Relaxed surfaces of Mg3Fe20B6 (Fm-3m)

Miller indices refer to the conventional cell with roughly a = 10.7 Å. A slab's termination, or an adsorbate's site, needn't be the most stable one. Unless it was free, the lattice is the bulk crystal's, which may come from another functional.

A (111) slab (12 B, 40 Fe and 6 Mg atoms, net moment 98.5 μB), relaxed in r2SCAN with the first 23 atoms held:
58
Lattice="7.6284 0 0 -3.8142 6.6064 0 0 0 25.7831" pbc="T T F"
Fe -1.731 3.405 10.981
Fe 1.731 3.405 10.981
Fe 0 6.403 10.981
Fe 1.319 0.762 11.234
Fe 6.309 0.762 11.234
Fe 3.814 5.083 11.234
B 0 2.396 11.695
B -1.739 5.409 11.695
B 1.739 5.409 11.695
Mg 3.814 2.202 11.831
Fe 0 4.404 12.395
Mg 0 0 13.389
Fe 2.639 0 13.389
Fe 4.989 0 13.389
Fe -1.319 2.285 13.389
Fe 1.319 2.285 13.389
Fe -2.495 4.321 13.389
Fe 2.495 4.321 13.389
Fe 3.814 2.202 14.383
Mg 0 4.404 14.946
B 2.075 1.198 15.083
B 5.554 1.198 15.083
B 3.814 4.211 15.083
Mg 3.814 2.202 6.548
Fe -1.21 2.239 7.265
Fe 1.21 2.239 7.265
Fe -2.48 4.439 7.265
Fe 2.48 4.439 7.265
Fe -1.27 6.535 7.265
Fe 1.27 6.535 7.265
Fe 0 4.404 8.052
Mg 0 0 8.382
B -1.694 3.426 8.926
B 1.694 3.426 8.926
B 0 6.36 8.926
Fe 2.523 1.457 9.25
Fe 5.105 1.457 9.25
Fe 3.814 3.693 9.25
Fe 0 2.355 9.567
Fe -1.774 5.429 9.567
Fe 1.774 5.429 9.567
Fe 0 1.537 15.555
Fe -2.483 5.838 15.555
Fe 2.483 5.838 15.555
Fe 3.814 0.212 15.792
Fe 2.091 3.197 15.792
Fe 5.538 3.197 15.792
Fe 2.055 1.186 17.211
Fe 5.574 1.186 17.211
Fe 3.814 4.234 17.211
Fe 0 2.919 17.529
Fe -1.286 5.147 17.529
Fe 1.286 5.147 17.529
B 3.814 0.207 17.887
B 2.087 3.199 17.887
B 5.542 3.199 17.887
Mg 0 0 18.212
Fe 3.814 2.202 18.565

A (110) slab (18 B, 60 Fe and 9 Mg atoms, net moment 149.7 μB), relaxed in r2SCAN with the first 29 atoms held:
87
Lattice="7.6284 0 0 0 10.7882 0 0 0 24.5873" pbc="T T F"
Fe 3.814 5.394 10.974
Fe 1.319 1.866 11.118
Fe 6.309 1.866 11.118
Fe 1.319 8.922 11.118
Fe 6.309 8.922 11.118
Fe 0 4.17 11.53
B 1.739 5.394 11.538
B 5.889 5.394 11.538
Fe 0 6.618 11.53
B 2.075 0 11.874
B 5.554 0 11.874
Fe 3.814 1.224 11.882
Fe 3.814 9.564 11.882
Fe 2.495 3.528 12.294
Fe 5.134 3.528 12.294
Fe 2.495 7.26 12.294
Fe 5.134 7.26 12.294
Fe 0 0 12.438
Fe 2.083 1.224 13.613
Fe 5.545 1.224 13.613
B 3.814 2.46 13.613
Mg 0 2.697 13.613
Fe 1.175 5.394 13.613
Mg 3.814 5.394 13.613
Fe 6.453 5.394 13.613
Mg 0 8.091 13.613
B 3.814 8.328 13.613
Fe 2.083 9.564 13.613
Fe 5.545 9.564 13.613
Fe 0 0 7.236
Fe 2.566 3.595 7.383
Fe 5.063 3.595 7.383
Fe 2.566 7.194 7.383
Fe 5.063 7.194 7.383
Fe 3.814 1.227 7.659
Fe 3.814 9.561 7.659
B 2.067 0 7.786
B 5.561 0 7.786
Fe 0 4.075 8.001
Fe 0 6.714 8.001
B 1.671 5.394 8.05
B 5.958 5.394 8.05
Fe 1.381 1.863 8.475
Fe 6.247 1.863 8.475
Fe 1.381 8.925 8.475
Fe 6.247 8.925 8.475
Fe 3.814 5.394 8.576
Mg 0 0 9.804
Fe 2.656 0 9.818
Fe 4.972 0 9.818
Mg 3.814 2.69 9.801
B 0 2.882 9.79
Fe 1.703 4.162 9.775
Fe 5.926 4.162 9.775
Fe 1.703 6.626 9.775
Fe 5.926 6.626 9.775
B 0 7.906 9.79
Mg 3.814 8.098 9.801
Fe 0 0 14.875
Fe 2.513 3.502 14.952
Fe 5.116 3.502 14.952
Fe 2.513 7.286 14.952
Fe 5.116 7.286 14.952
B 2.102 0 15.293
B 5.526 0 15.293
Fe 3.814 1.259 15.353
Fe 3.814 9.529 15.353
Fe 0 4.215 15.635
B 1.793 5.394 15.628
B 5.835 5.394 15.628
Fe 0 6.573 15.635
Fe 1.325 1.816 16.223
Fe 6.303 1.816 16.223
Fe 1.325 8.972 16.223
Fe 6.303 8.972 16.223
Fe 3.814 5.394 16.426
Fe 2.67 0 17.3
Fe 4.959 0 17.3
B 0 2.926 17.291
Fe 1.674 4.11 17.33
Fe 5.954 4.11 17.33
Fe 1.674 6.679 17.33
Fe 5.954 6.679 17.33
B 0 7.863 17.291
Mg 3.814 2.563 17.623
Mg 3.814 8.226 17.623
Mg 0 0 17.779

A (100) slab (12 B, 40 Fe and 6 Mg atoms, net moment 100 μB), relaxed in r2SCAN with the first 25 atoms held:
58
Lattice="7.6284 0 0 0 7.6284 0 0 0 24.4663" pbc="T T F"
Fe 3.814 1.175 10.688
B 1.739 1.739 10.688
B 5.889 1.739 10.688
Fe 1.175 3.814 10.688
Mg 3.814 3.814 10.688
Fe 6.453 3.814 10.688
B 1.739 5.889 10.688
B 5.889 5.889 10.688
Fe 3.814 6.453 10.688
Fe 1.731 0 11.912
Fe 5.897 0 11.912
Fe 0 1.731 11.912
Fe 0 5.897 11.912
Fe 2.495 2.495 12.554
Fe 5.134 2.495 12.554
Fe 2.495 5.134 12.554
Fe 5.134 5.134 12.554
B 0 0 13.148
Mg 3.814 0 13.385
Mg 0 3.814 13.385
B 3.814 3.814 13.622
Fe 1.319 1.319 14.216
Fe 6.309 1.319 14.216
Fe 1.319 6.309 14.216
Fe 6.309 6.309 14.216
Fe 1.239 1.239 7.219
Fe 6.39 1.239 7.219
Fe 1.239 6.39 7.219
Fe 6.39 6.39 7.219
Mg 3.814 0 7.746
Mg 0 3.814 7.746
B 3.814 3.814 8.196
B 0 0 8.371
Fe 2.465 2.465 8.821
Fe 5.163 2.465 8.821
Fe 2.465 5.163 8.821
Fe 5.163 5.163 8.821
Fe 1.784 0 9.457
Fe 5.845 0 9.457
Fe 0 1.784 9.457
Fe 0 5.845 9.457
Fe 3.814 2.088 14.883
Fe 2.088 3.814 14.883
Fe 5.54 3.814 14.883
Fe 3.814 5.54 14.883
Fe 2.667 0 15.945
Fe 4.961 0 15.945
Fe 0 2.667 15.945
Fe 0 4.961 15.945
B 1.998 1.998 16.119
B 5.631 1.998 16.119
B 1.998 5.631 16.119
B 5.631 5.631 16.119
Mg 0 0 16.306
Fe 3.814 1.973 17.237
Fe 1.973 3.814 17.237
Fe 5.655 3.814 17.237
Fe 3.814 5.655 17.237
